Relaxed structures: P4/nmm CuMnAs(001) on Fd-3m CoAl2O4(100)

5 cells of CuMnAs(001) on 2 of CoAl2O4(100), with [2-10] along [001]; the film is strained by −4.5% and −4.5% in the plane and +4.9% along its normal. The learned potential PET-MAD placed the film on the substrate, for up to three pairs of terminations. DFT then relaxed up to 6 Å on each side of the interface, with the rest of the substrate held and the rest of the film rigid, and the same atoms of each slab alone.

The interface (36 Al, 20 As, 18 Co, 20 Cu, 20 Mn and 72 O atoms), relaxed in r2SCAN+rVV10:
186
Lattice="5.7049 5.7049 0 -5.7049 5.7049 0 0 0 44.8" pbc="T T F"
O -4.49 5.287 6.599
O 1.215 5.287 6.599
O -1.497 3.502 7.088
O -1.497 9.207 7.088
Al -0.114 4.462 7.177
Al -0.114 10.167 7.177
Co -3.336 5.655 7.988
Co 2.369 5.655 7.988
Al -1.513 2.875 8.811
Al -1.513 8.58 8.811
O -0.05 1.711 8.897
O -0.05 7.416 8.897
O 0.076 4.184 8.952
O -2.946 7.283 9.019
O 2.759 7.283 9.019
O 0.076 9.889 8.952
Al 1.321 2.836 9.238
O -2.967 4.114 9.175
O 2.737 4.114 9.175
Al 1.321 8.541 9.238
Co -0.013 0.146 10.019
Co -0.013 5.851 10.019
O -1.621 2.843 10.88
O -1.621 8.548 10.88
O 1.577 2.819 11.025
Al -2.849 4.276 11.04
Al 2.855 4.276 11.04
Al -2.837 7.123 11.04
Al 2.868 7.123 11.04
O 1.577 8.524 11.025
O -4.123 5.716 11.148
O -1.588 5.707 11.139
O 1.582 5.716 11.148
O 4.117 5.707 11.139
Co -0.079 2.852 12.056
Co -0.079 8.557 12.056
O -2.852 4.442 12.937
O 2.852 4.442 12.937
O -2.852 6.968 12.937
O 2.852 6.968 12.937
Al -4.279 5.705 13.053
Al -1.426 5.705 13.053
Al 1.426 5.705 13.053
Al 4.279 5.705 13.053
O 0 1.263 13.168
O 0 4.442 13.168
O 0 6.968 13.168
O 0 10.147 13.168
Co -2.852 2.852 14.061
Co 2.852 2.852 14.061
O -4.442 5.705 14.954
O -1.263 5.705 14.954
O 1.263 5.705 14.954
O 4.442 5.705 14.954
Al 0 1.426 15.07
Al 0 4.279 15.07
Al 0 7.131 15.07
Al 0 9.984 15.07
O -1.263 2.852 15.185
O 1.263 2.852 15.185
O -1.263 8.557 15.185
O 1.263 8.557 15.185
Co -2.852 5.705 16.078
Co 2.852 5.705 16.078
O 0 1.59 16.971
O 0 4.115 16.971
O 0 7.295 16.971
O 0 9.82 16.971
Al -1.426 2.852 17.087
Al 1.426 2.852 17.087
Al -1.426 8.557 17.087
Al 1.426 8.557 17.087
O -2.852 4.115 17.203
O 2.852 4.115 17.203
O -2.852 7.295 17.203
O 2.852 7.295 17.203
Co 0 0 18.095
Co 0 5.705 18.095
O -1.59 2.852 18.988
O 1.59 2.852 18.988
O -1.59 8.557 18.988
O 1.59 8.557 18.988
Al -2.852 4.279 19.104
Al 2.852 4.279 19.104
Al -2.852 7.131 19.104
Al 2.852 7.131 19.104
O -4.115 5.705 19.219
O -1.59 5.705 19.219
O 1.59 5.705 19.219
O 4.115 5.705 19.219
Co 0 2.783 20.117
Co 0 8.483 20.114
O -2.856 4.434 21.003
O 2.846 4.428 21.002
O -2.855 6.958 21.021
O 2.848 6.956 21.018
Al -4.273 5.69 21.122
Al -1.435 5.7 21.145
Al 1.434 5.688 21.125
Al 4.264 5.697 21.143
O -0.005 4.425 21.18
O -0.009 10.128 21.17
O 0.006 1.21 21.279
O 0.01 6.917 21.283
Co 2.762 2.848 22.146
Co 2.755 8.554 22.131
Al -0.003 4.174 22.995
Al -0.016 9.875 22.977
O -4.434 5.611 23.089
O -1.263 5.6 23.069
O 1.285 5.611 23.095
O 4.426 5.586 23.065
Al 0.073 1.367 23.228
O -1.284 2.778 23.198
O 1.18 2.834 23.216
Al 0.082 7.074 23.239
O -1.291 8.483 23.231
O 1.176 8.546 23.204
Co -2.861 5.578 24.327
Co 2.835 5.536 24.378
Al -1.931 2.285 24.827
Al -1.889 7.982 24.888
O -0.317 1.429 25.062
O -0.266 7.156 25.079
O -2.503 3.913 25.256
O 3.235 3.892 25.351
Cu 0.702 5.676 26.192
Cu -5.096 5.865 26.23
Cu 1.78 3.557 26.72
Cu -2.847 6.625 26.709
Cu 2.76 6.867 26.734
Cu -3.74 3.929 26.754
Cu -1.31 4.562 26.768
Cu 4.257 4.632 26.845
Cu 0.159 8.019 26.777
Cu -0.332 2.338 26.899
As -0.921 6.349 28.369
As 0.256 9.779 28.389
As 1.378 1.697 28.467
As -2.118 2.843 28.475
As 2.484 5.189 28.498
Mn 0.228 4.049 28.876
Mn 4.786 6.291 28.947
Mn -2.085 8.575 28.931
Mn -3.168 5.17 29.001
Mn 1.34 7.423 28.997
Mn 1.365 1.722 30.938
Mn -2.065 2.84 30.939
Mn -0.931 6.278 30.87
Mn 0.227 9.696 30.902
Mn 2.507 5.145 30.954
As 0.216 3.995 31.427
As 4.791 6.274 31.445
As -2.06 8.563 31.435
As -3.196 5.133 31.466
As 1.345 7.413 31.46
Cu -0.354 2.28 33.204
Cu 1.928 3.421 33.204
Cu -1.495 4.562 33.204
Cu 4.21 4.562 33.204
Cu -4.918 5.703 33.204
Cu 0.787 5.703 33.204
Cu -2.636 6.844 33.204
Cu 3.069 6.844 33.204
Cu -0.354 7.985 33.204
Cu 1.928 9.126 33.204
As 1.358 1.709 34.94
As -2.065 2.85 34.94
As 2.499 5.132 34.94
As -0.924 6.273 34.94
As 0.217 9.696 34.94
Mn 0.217 3.991 35.438
Mn -3.206 5.132 35.438
Mn 4.78 6.273 35.438
Mn 1.358 7.414 35.438
Mn -2.065 8.555 35.438
Mn 1.358 1.709 37.546
Mn -2.065 2.85 37.546
Mn 2.499 5.132 37.546
Mn -0.924 6.273 37.546
Mn 0.217 9.696 37.546
As 0.217 3.991 38.044
As -3.206 5.132 38.044
As 4.78 6.273 38.044
As 1.358 7.414 38.044
As -2.065 8.555 38.044

The strained slab of P4/nmm CuMnAs(001) alone (20 As, 20 Cu and 20 Mn atoms), relaxed in r2SCAN+rVV10:
60
Lattice="5.7049 5.7049 0 -5.7049 5.7049 0 0 0 25.6" pbc="T T F"
Cu -0.348 2.245 7.206
Cu 1.934 3.386 7.206
Cu -1.49 4.527 7.206
Cu 4.216 4.527 7.206
Cu -4.912 5.668 7.206
Cu 0.793 5.668 7.206
Cu -2.63 6.809 7.206
Cu 3.075 6.809 7.206
Cu -0.349 7.95 7.206
Cu 1.934 9.091 7.206
As 1.364 1.674 8.885
As -2.059 2.815 8.885
As 2.505 5.097 8.885
As -0.918 6.238 8.885
As 0.223 9.661 8.885
Mn 0.223 3.956 9.352
Mn -3.2 5.097 9.352
Mn 4.787 6.238 9.352
Mn 1.364 7.379 9.352
Mn -2.059 8.52 9.352
Mn 1.369 1.671 11.379
Mn -2.054 2.812 11.379
Mn 2.51 5.094 11.379
Mn -0.913 6.235 11.379
Mn 0.228 9.658 11.379
As 0.228 3.953 11.894
As -3.195 5.094 11.894
As 4.792 6.235 11.894
As 1.369 7.376 11.894
As -2.054 8.517 11.894
Cu -0.34 2.241 13.668
Cu 1.942 3.382 13.668
Cu -1.481 4.522 13.668
Cu 4.224 4.522 13.668
Cu -4.904 5.663 13.668
Cu 0.801 5.663 13.668
Cu -2.622 6.804 13.668
Cu 3.083 6.804 13.668
Cu -0.34 7.946 13.668
Cu 1.942 9.086 13.668
As 1.371 1.67 15.405
As -2.052 2.811 15.405
As 2.512 5.093 15.405
As -0.911 6.234 15.405
As 0.23 9.657 15.405
Mn 0.23 3.952 15.903
Mn -3.193 5.093 15.903
Mn 4.794 6.234 15.903
Mn 1.371 7.375 15.903
Mn -2.052 8.516 15.903
Mn 1.371 1.67 18.011
Mn -2.052 2.811 18.011
Mn 2.512 5.093 18.011
Mn -0.911 6.234 18.011
Mn 0.23 9.657 18.011
As 0.23 3.952 18.509
As -3.193 5.093 18.509
As 4.794 6.234 18.509
As 1.371 7.375 18.509
As -2.052 8.516 18.509

The interface (36 Al, 20 As, 18 Co, 20 Cu, 20 Mn and 72 O atoms), relaxed in r2SCAN+rVV10:
186
Lattice="5.7049 5.7049 0 -5.7049 5.7049 0 0 0 46.08" pbc="T T F"
O -4.45 5.503 7.088
O 1.255 5.503 7.088
O -1.611 4.053 7.607
O -1.611 9.757 7.607
Al -0.076 4.783 7.755
Al -0.076 10.488 7.755
Co -2.994 5.496 8.246
Co 2.711 5.496 8.246
O -0.1 1.723 9.263
Al -1.519 2.963 9.301
O -0.1 7.428 9.263
Al -1.519 8.668 9.301
O 0.092 4.169 9.43
O -2.916 7.298 9.416
O 2.789 7.298 9.416
O 0.092 9.873 9.43
Al 1.334 2.791 9.652
O -3.001 4.104 9.666
O 2.704 4.104 9.666
Al 1.334 8.496 9.652
Co -0.002 0.186 10.472
Co -0.002 5.891 10.472
O -1.611 2.849 11.322
O -1.611 8.554 11.322
O 1.567 2.779 11.46
Al -2.87 4.267 11.499
Al 2.834 4.267 11.499
Al -2.827 7.115 11.461
Al 2.878 7.115 11.461
O 1.566 8.484 11.46
O -4.129 5.715 11.593
O -1.587 5.705 11.581
O 1.576 5.715 11.593
O 4.118 5.705 11.581
Co -0.073 2.852 12.503
Co -0.073 8.557 12.503
O -2.852 4.442 13.381
O 2.852 4.442 13.381
O -2.852 6.968 13.381
O 2.852 6.968 13.381
Al -4.279 5.705 13.497
Al -1.426 5.705 13.497
Al 1.426 5.705 13.497
Al 4.279 5.705 13.497
O 0 1.263 13.612
O 0 4.442 13.612
O 0 6.968 13.612
O 0 10.147 13.612
Co -2.852 2.852 14.505
Co 2.852 2.852 14.505
O -4.442 5.705 15.398
O -1.263 5.705 15.398
O 1.263 5.705 15.398
O 4.442 5.705 15.398
Al 0 1.426 15.514
Al 0 4.279 15.514
Al 0 7.131 15.514
Al 0 9.984 15.514
O -1.263 2.852 15.629
O 1.263 2.852 15.629
O -1.263 8.557 15.629
O 1.263 8.557 15.629
Co -2.852 5.705 16.522
Co 2.852 5.705 16.522
O 0 1.59 17.415
O 0 4.115 17.415
O 0 7.295 17.415
O 0 9.82 17.415
Al -1.426 2.852 17.531
Al 1.426 2.852 17.531
Al -1.426 8.557 17.531
Al 1.426 8.557 17.531
O -2.852 4.115 17.646
O 2.852 4.115 17.646
O -2.852 7.295 17.646
O 2.852 7.295 17.646
Co 0 0 18.539
Co 0 5.705 18.539
O -1.59 2.852 19.432
O 1.59 2.852 19.432
O -1.59 8.557 19.432
O 1.59 8.557 19.432
Al -2.852 4.279 19.548
Al 2.852 4.279 19.548
Al -2.852 7.131 19.548
Al 2.852 7.131 19.548
O -4.115 5.705 19.663
O -1.59 5.705 19.663
O 1.59 5.705 19.663
O 4.115 5.705 19.663
Co 0 2.86 20.543
Co 0 8.552 20.538
O -2.853 4.427 21.47
O 2.853 4.434 21.467
O -2.853 6.975 21.47
O 2.852 6.981 21.468
O -0.015 1.251 21.642
Al -4.268 5.698 21.557
Al -1.445 5.702 21.583
Al 1.432 5.708 21.561
Al 4.259 5.708 21.572
O -0.027 10.155 21.639
O -0.021 4.455 21.654
O -0.028 6.963 21.657
Co 2.852 2.853 22.671
Co 2.83 8.553 22.689
Al 0.057 1.451 23.481
Al 0.053 4.267 23.518
O -4.451 5.693 23.477
O -1.217 5.706 23.525
O 1.257 5.718 23.466
O 4.499 5.705 23.51
Al 0.038 7.161 23.511
Al 0.024 9.957 23.484
O 1.184 2.855 23.581
O 1.159 8.572 23.597
O -1.214 2.858 23.848
O -1.243 8.564 23.904
Co -2.875 5.656 24.691
Co 2.846 5.704 24.666
Al -1.739 2.836 25.617
O 2.828 7.246 25.685
Al -1.905 8.517 25.666
O -3.012 7.18 25.756
O 2.788 4.239 25.866
O -2.69 4.271 25.974
Cu 0.924 3.935 26.341
Cu -1.228 4.758 27.413
Cu 4.144 4.726 27.491
Cu -0.374 8.252 27.514
Cu 1.822 9.493 27.501
Cu -0.396 2.449 27.6
Cu -5.133 5.976 27.606
Cu 0.78 6.107 27.571
Cu -2.695 6.9 27.648
Cu 3.062 7.043 27.627
As 1.339 1.999 29.228
As 2.438 5.309 29.199
As -2.127 3.126 29.264
As -0.982 6.505 29.255
As 0.177 9.919 29.253
Mn 0.175 4.24 29.706
Mn 4.71 6.508 29.744
Mn 1.32 7.652 29.708
Mn -2.114 8.8 29.72
Mn -3.271 5.378 29.763
Mn 1.301 1.941 31.701
Mn -2.123 3.087 31.726
Mn 2.445 5.385 31.679
Mn -0.979 6.509 31.726
Mn 0.168 9.936 31.73
As 0.168 4.228 32.223
As -3.261 5.375 32.25
As 4.722 6.513 32.245
As 1.298 7.65 32.221
As -2.119 8.803 32.22
Cu -0.412 2.52 33.991
Cu 1.87 3.661 33.991
Cu -1.553 4.802 33.991
Cu 4.152 4.802 33.991
Cu -4.976 5.943 33.991
Cu 0.729 5.943 33.991
Cu -2.694 7.084 33.991
Cu 3.011 7.084 33.991
Cu -0.412 8.225 33.991
Cu 1.87 9.366 33.991
As 1.3 1.95 35.728
As -2.123 3.091 35.728
As 2.441 5.373 35.728
As -0.982 6.513 35.728
As 0.159 9.937 35.728
Mn 0.159 4.232 36.225
Mn -3.264 5.373 36.225
Mn 4.723 6.513 36.225
Mn 1.3 7.654 36.225
Mn -2.123 8.796 36.225
Mn 1.3 1.95 38.334
Mn -2.123 3.091 38.334
Mn 2.441 5.373 38.334
Mn -0.982 6.513 38.334
Mn 0.159 9.937 38.334
As 0.159 4.232 38.831
As -3.264 5.373 38.831
As 4.723 6.513 38.831
As 1.3 7.654 38.831
As -2.123 8.796 38.831

The interface (36 Al, 20 As, 18 Co, 20 Cu, 20 Mn and 72 O atoms), relaxed in r2SCAN+rVV10:
186
Lattice="5.7049 5.7049 0 -5.7049 5.7049 0 0 0 44.8" pbc="T T F"
O -4.49 5.287 6.567
O 1.215 5.287 6.567
O -1.497 3.502 7.056
Al -0.114 4.462 7.145
O -1.497 9.207 7.056
Al -0.114 10.167 7.145
Co -3.336 5.655 7.956
Co 2.369 5.655 7.956
Al -1.513 2.875 8.779
Al -1.513 8.58 8.779
O -0.05 1.711 8.866
O 0.076 4.184 8.92
O -0.05 7.416 8.866
O 0.076 9.889 8.92
O -2.946 7.283 8.987
O 2.759 7.283 8.987
O -2.967 4.114 9.143
O 2.737 4.114 9.143
Al 1.321 2.836 9.206
Al 1.321 8.541 9.206
Co -0.013 0.146 9.987
Co -0.013 5.851 9.987
O -1.621 2.843 10.848
O -1.621 8.548 10.848
O 1.577 2.819 10.993
Al -2.849 4.276 11.008
Al 2.855 4.276 11.008
Al -2.837 7.123 11.008
Al 2.868 7.123 11.008
O 1.577 8.524 10.993
O -4.123 5.716 11.116
O -1.588 5.707 11.107
O 1.582 5.716 11.116
O 4.117 5.707 11.107
Co -0.079 2.852 12.024
Co -0.079 8.557 12.024
O -2.852 4.442 12.905
O 2.852 4.442 12.905
O -2.852 6.968 12.905
O 2.852 6.968 12.905
Al -4.279 5.705 13.021
Al -1.426 5.705 13.021
Al 1.426 5.705 13.021
Al 4.279 5.705 13.021
O 0 1.263 13.136
O 0 4.442 13.136
O 0 6.968 13.136
O 0 10.147 13.136
Co -2.852 2.852 14.029
Co 2.852 2.852 14.029
O -4.442 5.705 14.922
O -1.263 5.705 14.922
O 1.263 5.705 14.922
O 4.442 5.705 14.922
Al 0 1.426 15.038
Al 0 4.279 15.038
Al 0 7.131 15.038
Al 0 9.984 15.038
O -1.263 2.852 15.153
O 1.263 2.852 15.153
O -1.263 8.557 15.153
O 1.263 8.557 15.153
Co -2.852 5.705 16.046
Co 2.852 5.705 16.046
O 0 1.59 16.939
O 0 4.115 16.939
O 0 7.295 16.939
O 0 9.82 16.939
Al -1.426 2.852 17.055
Al 1.426 2.852 17.055
Al -1.426 8.557 17.055
Al 1.426 8.557 17.055
O -2.852 4.115 17.171
O 2.852 4.115 17.171
O -2.852 7.295 17.171
O 2.852 7.295 17.171
Co 0 0 18.063
Co 0 5.705 18.063
O -1.59 2.852 18.956
O 1.59 2.852 18.956
O -1.59 8.557 18.956
O 1.59 8.557 18.956
Al -2.852 4.279 19.072
Al 2.852 4.279 19.072
Al -2.852 7.131 19.072
Al 2.852 7.131 19.072
O -4.115 5.705 19.187
O -1.59 5.705 19.187
O 1.59 5.705 19.187
O 4.115 5.705 19.187
Co 0.005 8.573 20.041
Co -0.003 2.866 20.118
O -2.854 6.939 20.944
O -2.849 4.4 20.978
O 2.842 4.493 20.962
O 2.844 7 20.991
Al -4.252 5.666 21.104
Al -1.437 5.674 21.092
Al 1.41 5.738 21.108
Al 4.285 5.758 21.092
O -0.033 6.982 21.141
O 0.073 1.253 21.222
O -0.02 10.159 21.153
O 0.019 4.457 21.262
Co 2.791 2.858 21.884
Co 2.75 8.556 22.221
O -4.373 5.6 23.031
O 4.441 5.684 22.971
O -1.325 5.808 22.951
Al -0.113 7.214 22.984
Al -0.032 9.973 22.996
Al 0.149 1.353 23.139
O -1.199 2.756 23.121
O 1.196 5.828 23.056
Al -0.052 4.367 23.224
O 1.065 8.562 23.224
O 1.365 2.896 23.275
O -1.403 8.649 23.252
Co 2.859 6.049 24.132
Al 2.822 2.977 24.424
Co -2.647 5.465 24.518
O -0.097 1.307 24.921
Al -1.22 2.645 24.964
O -0.82 4.34 24.968
O 2.579 4.525 25.132
O -2.552 7.225 25.247
Mn 0.019 0.578 26.77
As 3.223 7.476 26.808
As -3.498 4.982 26.888
Mn 2.349 4.994 27.027
As 0.134 6.404 27.004
As -0.976 9.659 27.053
Mn -2.282 7.372 27.206
As 1.097 2.831 27.325
Mn -1.029 4.226 27.334
Mn 1.144 8.574 27.59
Mn -3.418 5.17 29.414
Mn 3.461 7.449 29.419
Mn 0.041 6.31 29.476
Mn -1.088 9.711 29.515
Mn 1.159 2.909 29.705
As 0.01 0.617 29.945
As 2.342 5.169 29.943
As -1.125 4.036 29.986
As -2.277 7.437 29.961
As 1.187 8.579 30.078
Cu -1.702 5.746 31.732
Cu 4.019 5.734 31.742
Cu 0.577 10.329 31.75
Cu -0.551 2.295 31.771
Cu -2.816 3.47 31.762
Cu 2.877 3.467 31.762
Cu 0.589 4.61 31.763
Cu 1.75 6.85 31.755
Cu -3.974 6.878 31.761
Cu -0.567 8.003 31.754
As 1.159 2.886 33.521
As -3.405 5.168 33.521
As 0.018 6.309 33.521
As 3.441 7.45 33.521
As -1.123 9.732 33.521
Mn 0.018 0.605 34.019
Mn -1.123 4.027 34.019
Mn 2.3 5.168 34.019
Mn -2.264 7.45 34.019
Mn 1.159 8.591 34.019
Mn 1.159 2.886 36.127
Mn -3.405 5.168 36.127
Mn 0.018 6.309 36.127
Mn 3.441 7.45 36.127
Mn -1.123 9.732 36.127
As 0.018 0.605 36.625
As -1.123 4.027 36.625
As 2.3 5.168 36.625
As -2.264 7.45 36.625
As 1.159 8.591 36.625
Cu -0.553 2.316 38.362
Cu -2.835 3.457 38.362
Cu 2.87 3.457 38.362
Cu 0.588 4.598 38.362
Cu -1.694 5.739 38.362
Cu 4.011 5.739 38.362
Cu -3.976 6.88 38.362
Cu 1.729 6.88 38.362
Cu -0.553 8.021 38.362
Cu 0.588 10.303 38.362

The strained slab of P4/nmm CuMnAs(001) alone (20 As, 20 Cu and 20 Mn atoms), relaxed in r2SCAN+rVV10:
60
Lattice="5.7049 5.7049 0 -5.7049 5.7049 0 0 0 25.6" pbc="T T F"
As 1.143 2.879 7.107
As -3.421 5.161 7.107
As 0.002 6.302 7.107
As 3.425 7.443 7.107
As -1.139 9.725 7.107
Mn 0.002 0.597 7.583
Mn -1.139 4.02 7.583
Mn 2.284 5.161 7.583
Mn -2.28 7.443 7.583
Mn 1.143 8.584 7.583
Mn 1.143 2.88 9.632
Mn -3.421 5.162 9.632
Mn 0.002 6.303 9.632
Mn 3.425 7.444 9.632
Mn -1.139 9.726 9.632
As 0.002 0.598 10.173
As -1.139 4.021 10.173
As 2.284 5.162 10.173
As -2.28 7.444 10.173
As 1.143 8.585 10.173
Cu -0.568 2.31 11.911
Cu -2.85 3.451 11.911
Cu 2.855 3.451 11.911
Cu 0.573 4.592 11.911
Cu -1.709 5.733 11.911
Cu 3.996 5.733 11.911
Cu -3.991 6.874 11.911
Cu 1.714 6.874 11.911
Cu -0.568 8.015 11.911
Cu 0.573 10.297 11.911
As 1.143 2.881 13.668
As -3.42 5.163 13.668
As 0.002 6.304 13.668
As 3.425 7.445 13.668
As -1.138 9.727 13.668
Mn 0.003 0.599 14.166
Mn -1.138 4.022 14.166
Mn 2.284 5.163 14.166
Mn -2.28 7.445 14.166
Mn 1.143 8.586 14.166
Mn 1.143 2.881 16.274
Mn -3.42 5.163 16.274
Mn 0.002 6.304 16.274
Mn 3.425 7.445 16.274
Mn -1.138 9.727 16.274
As 0.003 0.599 16.772
As -1.138 4.022 16.772
As 2.284 5.163 16.772
As -2.28 7.445 16.772
As 1.143 8.586 16.772
Cu -0.568 2.31 18.509
Cu -2.85 3.451 18.509
Cu 2.855 3.451 18.509
Cu 0.573 4.592 18.509
Cu -1.709 5.733 18.509
Cu 3.996 5.733 18.509
Cu -3.991 6.874 18.509
Cu 1.714 6.874 18.509
Cu -0.568 8.015 18.509
Cu 0.573 10.297 18.509
